Relaxed structures from a DFT study of interstitial F in amorphous In-Ga-Zn oxide (In:Ga:Zn = 4:1:1)

They can include metastable forms and reference structures, such as a clean host or a free molecule. Learned potentials proposed many of the starting structures, and made any amorphous part.

A periodic cell (FGa12In48O102Zn12, charge -1), relaxed in r2SCAN:
175
Lattice="13.0452 0 0 0 13.0452 0 0 0 13.0452" pbc="T T T"
O 9.9 5.417 0.341
O 3.245 8.36 0.275
Ga 2.624 12.617 0.345
O 9.599 2.438 0.378
O 5.377 6.063 0.437
O 7.658 8.077 0.531
O 0.802 9.645 0.526
In 12.667 11.514 0.511
O 7.042 3.461 0.615
O 12.377 4.258 0.613
O 0.301 6.853 0.585
O 8.514 11.178 0.703
In 6.543 12.149 0.742
O 6.039 10.011 0.764
O 2.58 1.364 0.907
O 10.842 8.187 1.015
Zn 10.634 0.969 1.298
In 4.068 10.079 1.312
O 2.246 4.294 1.388
O 12.632 1.611 1.461
In 4.326 4.494 1.472
In 8.781 4.138 1.62
In 11.512 6.17 1.551
O 4.498 12.22 1.609
O 7.471 0.802 1.732
Zn 6.478 6.88 1.845
In 1.654 8.018 1.826
O 1.581 12.07 1.896
In 7.989 9.64 2.005
Ga 12.376 3.31 2.254
O 11.939 11.078 2.44
Ga 6.452 2.116 2.565
O 4.75 2.768 2.611
In 1.376 1.017 2.681
O 10.609 3.648 2.693
O 7.904 5.747 2.679
O 2.519 6.473 2.866
In 11.324 9.057 2.936
O 2.946 9.47 2.925
O 12.889 5.239 3.018
Zn 1.061 10.608 3.042
O 10.128 0.659 3.132
Ga 1.653 4.782 3.089
O 5.224 5.536 3.211
O 6.895 8.264 3.223
O 7.043 11.249 3.179
O 0.296 8.738 3.34
O 7.71 3.274 3.39
O 10.742 6.884 3.415
O 0.742 2.911 3.48
O 9.345 9.265 3.594
In 4.548 12.706 3.595
In 8.229 12.903 3.694
O 6.145 0.877 4.061
Ga 6.671 4.768 4.139
In 8.72 7.109 4.071
In 11.399 12.228 4.158
O 0.138 0.22 4.28
O 2.969 0.858 4.285
In 9.703 2.817 4.359
In 3.789 6.479 4.497
In 6.18 9.723 4.533
Zn 3.903 2.857 4.582
O 2.716 4.492 4.599
O 4.508 10.965 4.644
In 11.902 5.72 4.792
Ga 3.208 9.602 4.934
O 1.589 10.745 5.009
O 11.61 10.168 5.053
Zn 13.029 2.336 5.228
O 4.751 8.24 5.189
O 9.546 12.003 5.219
O 8.425 1.399 5.307
O 7.245 6.069 5.326
O 5.731 3.552 5.366
O 10.177 4.678 5.353
O 2.224 8.041 5.534
In 0.31 9.039 5.615
O 11.159 2.08 5.676
In 9.608 9.924 5.692
In 1.66 12.748 5.654
O 12.164 7.387 5.979
In 6.512 1.604 6.055
O 0.006 4.357 6.097
O 9.147 7.819 6.066
O 7.493 10.062 6.111
O 5.997 12.622 6.645
O 0.895 1.399 6.68
O 3.465 2.87 6.698
In 2.016 4.458 6.723
O 3.837 5.748 6.742
In 9.793 0.804 6.819
O 3.629 9.956 6.924
In 11.018 3.816 7.119
In 7.386 7.102 7.115
Ga 7.326 11.485 7.245
O 11.602 12.853 7.244
In 3.731 7.82 7.255
In 5.181 4.187 7.433
In 10.717 7.452 7.45
Zn 4.492 11.748 7.378
O 2.714 12.561 7.494
Zn 2.675 1.537 7.807
O 9.393 2.662 7.821
O 0.137 10.184 7.813
O 6.579 2.605 7.862
O 8.558 12.64 7.939
O 10.214 9.546 7.965
O 10.127 5.518 8.147
Ga 12.75 1.037 8.152
O 5.639 7.81 8.264
O 6.913 5.358 8.39
In 2.306 10.4 8.438
O 12.155 2.753 8.511
O 2.046 8.061 8.498
In 11.423 11.283 8.616
O 12.312 7.127 8.822
O 1.869 4.641 8.901
O 7.265 10.506 8.891
O 8.24 7.742 8.982
In 8.448 3.976 9.094
O 1.371 1.47 9.25
Zn 0.083 8.843 9.156
O 4.405 3.062 9.287
O 4.36 10.986 9.286
Zn 5.57 9.478 9.376
Ga 8.829 9.478 9.437
Ga 5.955 2.101 9.543
O 6.041 0.313 9.664
In 1.29 6.52 9.778
O 12.303 12.909 9.76
Ga 6.662 6.788 9.854
In 0.394 3.27 10.039
In 11.077 5.868 10.023
O 9.764 11.158 9.998
In 7.904 12.389 9.975
O 1.533 10.898 10.253
O 9.978 4.181 10.546
In 1.36 12.913 10.527
O 5.13 5.745 10.565
F 3.5 8.656 10.593
O 7.147 3.024 10.678
In 3.429 4.2 10.679
O 12.891 5.173 10.874
O 0.667 8.267 10.927
O 5.999 8.338 11.021
In 4.815 12.198 10.982
Zn 11.067 0.623 11.2
O 7.763 6.001 11.202
O 9.001 0.534 11.267
O 10.785 7.403 11.311
O 3.275 0.449 11.45
O 8.657 9.272 11.381
O 12.2 2.192 11.521
O 2.559 5.99 11.479
O 6.653 11.278 11.565
O 1.725 3.249 11.698
In 2.059 9.598 11.844
In 6.377 4.649 12.02
In 4.33 7.187 11.953
O 11.743 10.348 12.012
Ga 6.948 9.439 12.204
In 9.827 11.051 12.159
In 10.876 3.649 12.296
In 9.081 7.193 12.396
O 5.871 0.738 12.539
In 7.776 1.753 12.502
O 4.502 3.624 12.464
In 12.254 8.399 12.467
O 0.879 12.845 12.519
O 3.402 11.091 12.576
Zn 0.726 1.846 12.847
Zn 4.148 1.759 12.753
In 1.116 5.061 12.78
O 10.991 12.726 12.957

A periodic cell (FGa12In48O102Zn12, charge -1), relaxed in HSE06:
175
Lattice="13.0452 0 0 0 13.0452 0 0 0 13.0452" pbc="T T T"
O 3.257 8.363 0.279
Ga 2.591 12.62 0.319
O 9.598 2.439 0.364
O 9.901 5.417 0.366
O 5.376 6.057 0.445
O 7.681 8.085 0.533
O 0.808 9.641 0.515
In 12.66 11.507 0.502
O 7.074 3.483 0.577
O 12.377 4.261 0.61
O 0.313 6.843 0.592
O 8.493 11.154 0.674
In 6.545 12.153 0.747
O 6.04 10.012 0.76
O 2.572 1.353 0.907
O 10.876 8.17 1.026
Zn 10.627 0.968 1.289
In 4.073 10.091 1.306
O 2.267 4.335 1.39
O 12.627 1.617 1.454
In 4.344 4.485 1.469
In 8.778 4.133 1.626
In 11.519 6.17 1.555
O 4.526 12.208 1.631
O 7.462 0.789 1.768
Zn 6.496 6.879 1.843
In 1.665 8.023 1.814
O 1.553 12.077 1.871
In 7.983 9.644 2.007
Ga 12.368 3.308 2.252
O 11.93 11.062 2.424
Ga 6.453 2.089 2.615
O 4.766 2.772 2.607
In 1.359 1.008 2.676
O 10.594 3.609 2.694
O 7.903 5.738 2.694
O 2.48 6.498 2.904
In 11.325 9.05 2.922
O 2.942 9.486 2.908
O 12.874 5.218 3.022
Zn 1.073 10.607 3.022
O 10.127 0.623 3.121
Ga 1.647 4.793 3.087
O 5.212 5.531 3.222
O 6.902 8.268 3.228
O 7.073 11.232 3.196
O 0.292 8.735 3.317
O 7.705 3.275 3.396
O 10.739 6.868 3.418
O 0.732 2.897 3.473
O 9.353 9.247 3.576
In 4.535 12.695 3.604
In 8.241 12.887 3.699
O 6.122 0.862 4.089
Ga 6.668 4.775 4.143
In 8.722 7.109 4.071
In 11.393 12.209 4.132
O 0.125 0.193 4.267
O 2.947 0.826 4.272
In 9.697 2.818 4.37
In 3.782 6.479 4.493
In 6.185 9.717 4.537
Zn 3.906 2.883 4.581
O 2.705 4.5 4.596
O 4.518 10.951 4.636
In 11.897 5.71 4.793
Ga 3.21 9.599 4.931
O 11.608 10.144 5.043
O 1.585 10.733 4.998
Zn 13.021 2.34 5.236
O 4.736 8.24 5.17
O 9.562 11.987 5.207
O 8.423 1.389 5.304
O 7.257 6.071 5.331
O 5.728 3.548 5.369
O 10.191 4.664 5.359
O 2.22 8.049 5.539
In 0.312 9.012 5.551
In 1.641 12.731 5.635
O 11.143 2.087 5.685
In 9.606 9.916 5.67
O 12.178 7.372 5.972
In 6.513 1.59 6.056
O 0.015 4.356 6.096
O 9.153 7.82 6.069
O 7.504 10.081 6.096
O 0.865 1.358 6.677
O 3.437 2.882 6.705
In 2.016 4.476 6.727
O 3.837 5.75 6.737
O 5.997 12.62 6.665
In 9.779 0.828 6.835
O 3.62 9.948 6.928
In 11.018 3.821 7.126
In 7.404 7.075 7.129
Ga 7.336 11.492 7.242
In 3.732 7.822 7.251
O 11.559 12.874 7.279
In 5.171 4.178 7.429
In 10.739 7.468 7.439
Zn 4.482 11.745 7.378
O 2.701 12.549 7.463
Zn 2.631 1.519 7.771
O 6.55 2.594 7.84
O 9.387 2.689 7.833
O 0.127 10.218 7.863
O 8.547 12.66 7.942
O 10.212 9.545 7.971
O 10.162 5.539 8.147
Ga 12.733 1.038 8.165
O 5.64 7.805 8.246
O 6.925 5.349 8.4
In 2.297 10.401 8.427
O 12.165 2.764 8.507
O 2.063 8.061 8.507
In 11.411 11.292 8.614
O 12.312 7.152 8.827
O 1.864 4.658 8.896
O 7.275 10.516 8.884
O 8.222 7.748 8.984
In 8.466 3.999 9.116
Zn 0.09 8.853 9.175
O 1.365 1.468 9.254
O 4.434 3.116 9.299
O 4.368 10.988 9.282
Zn 5.582 9.476 9.369
Ga 8.826 9.483 9.43
Ga 5.965 2.12 9.535
O 6.046 0.337 9.694
In 1.307 6.529 9.783
O 12.309 12.907 9.761
Ga 6.663 6.798 9.862
In 0.399 3.279 10.036
In 11.103 5.888 10.021
O 9.764 11.167 10.001
In 7.901 12.397 9.975
O 1.576 10.903 10.255
In 1.357 12.906 10.517
O 9.99 4.223 10.557
O 5.138 5.759 10.585
F 3.504 8.649 10.613
O 7.159 3.04 10.663
In 3.433 4.206 10.694
O 12.909 5.184 10.858
O 0.679 8.266 10.941
O 6.003 8.344 11.028
In 4.816 12.196 10.968
Zn 11.064 0.629 11.201
O 7.759 6.01 11.212
O 8.986 0.553 11.252
O 10.794 7.379 11.345
O 8.66 9.274 11.37
O 3.276 0.426 11.459
O 12.187 2.214 11.512
O 2.567 5.986 11.481
O 6.64 11.282 11.554
O 1.721 3.262 11.692
In 2.068 9.598 11.847
In 6.377 4.655 12.014
In 4.338 7.187 11.965
O 11.73 10.326 12.037
Ga 6.959 9.452 12.203
In 9.828 11.037 12.154
In 10.869 3.659 12.302
In 9.079 7.179 12.396
In 7.776 1.77 12.486
O 4.51 3.618 12.464
In 12.267 8.389 12.475
O 0.857 12.846 12.497
O 5.895 0.744 12.561
O 3.388 11.094 12.595
Zn 4.16 1.747 12.769
Zn 0.708 1.848 12.837
In 1.118 5.063 12.778
O 10.983 12.711 12.947
